Relaxed structures: Pm-3m BaNbO3(110) on R-3m BaGeF6(01-12)

3 cells of BaNbO3(110) on 2 of BaGeF6(01-12), with [1-11] along [2-1-10]; the film is strained by +2.7% and −3.9% in the plane and +0.5% along its normal. The learned potential PET-MAD placed the film on the substrate, for up to three pairs of terminations. DFT then relaxed up to 6 Å on each side of the interface, with the rest of the substrate held and the rest of the film rigid, and the same atoms of each slab alone.

The interface (24 Ba, 72 F, 12 Ge, 12 Nb and 36 O atoms), relaxed in r2SCAN+rVV10:
156
Lattice="0 7.2708 0 -9.6243 0 0 0 0 44.8" pbc="T T F"
F -6.638 7.266 7.071
F -1.825 7.266 7.071
F -9.541 1.364 8.116
F -4.729 1.364 8.116
F -9.545 5.893 8.118
F -4.733 5.893 8.118
Ge -5.806 7.266 8.597
Ge -0.993 7.266 8.597
Ba -8.167 3.631 8.835
Ba -3.355 3.631 8.835
F -6.974 1.253 9.303
F -2.162 1.253 9.303
F -6.974 6.013 9.311
F -2.162 6.013 9.311
F -5.825 3.633 10.145
F -1.013 3.633 10.145
F -5.059 7.268 10.268
F -0.247 7.268 10.268
F -8.778 2.394 11.233
F -3.966 2.394 11.233
F -8.779 4.873 11.229
F -3.967 4.873 11.229
Ba -7.524 0 11.736
Ba -2.712 0 11.736
Ge -5.125 3.634 11.831
Ge -0.312 3.634 11.831
F -6.286 2.392 12.385
F -1.474 2.392 12.385
F -6.286 4.878 12.383
F -1.474 4.878 12.383
F -5.184 0 13.25
F -0.372 0 13.25
F -9.206 3.635 13.469
F -4.393 3.635 13.469
F -8.101 1.254 14.311
F -3.289 1.254 14.311
F -8.101 6.017 14.311
F -3.289 6.017 14.311
Ge -9.26 0 14.899
Ge -4.448 0 14.899
Ba -6.854 3.635 14.899
Ba -2.042 3.635 14.899
F -5.607 1.254 15.486
F -0.795 1.254 15.486
F -5.607 6.017 15.486
F -0.795 6.017 15.486
F -9.315 3.635 16.328
F -4.503 3.635 16.328
F -8.525 0 16.548
F -3.713 0 16.548
F -7.421 2.381 17.39
F -2.608 2.381 17.39
F -7.421 4.889 17.39
F -2.608 4.889 17.39
Ba -6.174 0 17.977
Ba -1.361 0 17.977
Ge -8.58 3.635 17.977
Ge -3.768 3.635 17.977
F -4.926 2.381 18.564
F -0.114 2.381 18.564
F -4.926 4.889 18.564
F -0.114 4.889 18.564
F -8.634 0 19.407
F -3.822 0 19.407
F -7.844 3.635 19.626
F -3.032 3.635 19.626
F -6.769 1.288 20.434
F -1.984 1.277 20.471
F -6.697 6.054 20.486
F -1.89 6.059 20.49
Ge -7.884 0.017 21.043
Ba -5.468 3.601 21.118
Ba -0.658 3.635 21.082
Ge -3.103 7.267 21.054
F -4.359 1.145 21.624
F -9.079 1.239 21.612
F -4.154 5.919 21.642
F -8.995 5.995 21.628
F -2.985 3.269 22.405
F -7.906 3.646 22.605
F -7.147 0.081 22.683
F -2.375 0.087 22.701
F -1.544 4.966 23.63
F -0.987 2.568 23.709
F -5.891 2.708 23.73
Ge -2.472 3.503 24.135
F -6.513 5.151 24.134
Ba -0.063 7.229 24.05
Ba -4.794 7.186 24.188
Ge -7.348 3.575 24.325
F -3.928 4.447 24.366
F -8.106 2.023 24.687
F -3.19 1.962 24.701
F -8.795 4.481 24.902
F -1.953 3.731 25.917
F -6.807 3.627 26.13
O -0.533 0.89 26.337
O -5.381 1.093 26.369
O -3.642 6.086 26.429
Ba -2.893 1.162 27.508
Ba -9.29 3.482 27.586
Nb -6.011 2.212 27.737
O -4.44 3.543 27.68
Nb -2.944 4.893 27.685
O -1.171 5.839 27.75
Ba -6.102 6.014 27.689
O -7.708 1.184 27.807
Nb -9.377 7.239 27.77
O -2.024 3.479 29.032
O -6.862 3.584 29.076
O -8.458 5.939 29.145
O -5.26 1.13 29.161
O -3.624 5.942 29.177
O -0.401 1.083 29.251
Ba -7.661 1.128 30.635
O -2.851 1.141 30.591
Nb -1.266 2.338 30.587
Ba -4.448 3.548 30.595
O -9.269 3.562 30.575
Nb -7.661 4.765 30.567
Ba -1.237 5.947 30.613
O -6.065 5.961 30.583
Nb -4.437 7.185 30.624
O -5.257 1.129 32.041
O -0.448 1.13 32.042
O -6.864 3.554 32.042
O -2.049 3.553 32.041
O -8.466 5.976 32.041
O -3.656 5.977 32.042
O -7.666 1.129 33.501
Ba -2.832 1.109 33.513
Nb -6.062 2.344 33.507
Ba -9.248 3.532 33.513
O -4.458 3.552 33.501
Nb -2.853 4.767 33.507
Ba -6.04 5.956 33.513
O -1.25 5.976 33.501
Nb -9.27 7.191 33.507
O -5.214 1.084 34.858
O -2.006 3.508 34.858
O -8.422 5.931 34.858
O -0.432 1.078 34.978
O -6.848 3.501 34.978
O -3.64 5.925 34.978
Nb -4.609 0.054 36.427
O -2.838 1.101 36.397
Nb -1.401 2.478 36.427
O -9.254 3.525 36.397
Nb -7.817 4.902 36.427
O -6.046 5.949 36.397
Ba -7.789 1.142 36.556
Ba -4.581 3.566 36.556
Ba -1.373 5.989 36.556
O -5.371 1.179 37.644
O -2.163 3.603 37.644
O -8.579 6.027 37.644

The strained slab of Pm-3m BaNbO3(110) alone (12 Ba, 12 Nb and 36 O atoms), relaxed in r2SCAN+rVV10:
60
Lattice="0 7.2708 0 -9.6243 0 0 0 0 25.6" pbc="T T F"
O -0.473 1.03 7.225
O -6.889 3.453 7.225
O -3.681 5.877 7.225
Ba -2.891 0.985 8.307
Ba -9.307 3.41 8.307
Ba -6.099 5.833 8.308
O -7.54 0.903 8.448
Nb -6.147 2.305 8.426
O -4.332 3.327 8.448
Nb -2.939 4.728 8.426
O -1.124 5.751 8.448
Nb -9.355 7.152 8.426
O -5.16 0.893 9.858
O -1.951 3.317 9.858
O -8.368 5.74 9.858
O -0.291 0.913 10.003
O -6.708 3.337 10.003
O -3.499 5.761 10.003
Ba -7.563 0.955 11.344
O -2.769 0.976 11.329
Nb -1.165 2.193 11.331
O -9.185 3.399 11.329
Ba -4.354 3.378 11.344
Nb -7.581 4.617 11.331
O -5.977 5.823 11.329
Ba -1.146 5.802 11.344
Nb -4.372 7.04 11.331
O -5.176 0.988 12.792
O -0.367 0.988 12.793
O -6.783 3.412 12.793
O -1.968 3.411 12.792
O -8.384 5.835 12.792
O -3.575 5.836 12.793
O -7.585 0.987 14.252
Ba -2.751 0.967 14.263
Nb -5.98 2.202 14.257
Ba -9.167 3.391 14.263
O -4.377 3.411 14.252
Nb -2.772 4.626 14.257
Ba -5.959 5.814 14.263
O -1.169 5.834 14.252
Nb -9.189 7.049 14.257
O -5.133 0.943 15.608
O -1.925 3.366 15.608
O -8.341 5.79 15.608
O -0.351 0.936 15.728
O -6.767 3.36 15.728
O -3.559 5.784 15.728
O -2.757 0.96 17.147
O -9.173 3.383 17.147
O -5.965 5.807 17.147
Nb -1.32 2.337 17.178
Nb -7.736 4.76 17.178
Nb -4.528 7.184 17.178
Ba -7.708 1.001 17.306
Ba -4.5 3.424 17.306
Ba -1.292 5.848 17.306
O -5.29 1.038 18.395
O -2.082 3.462 18.395
O -8.498 5.885 18.395
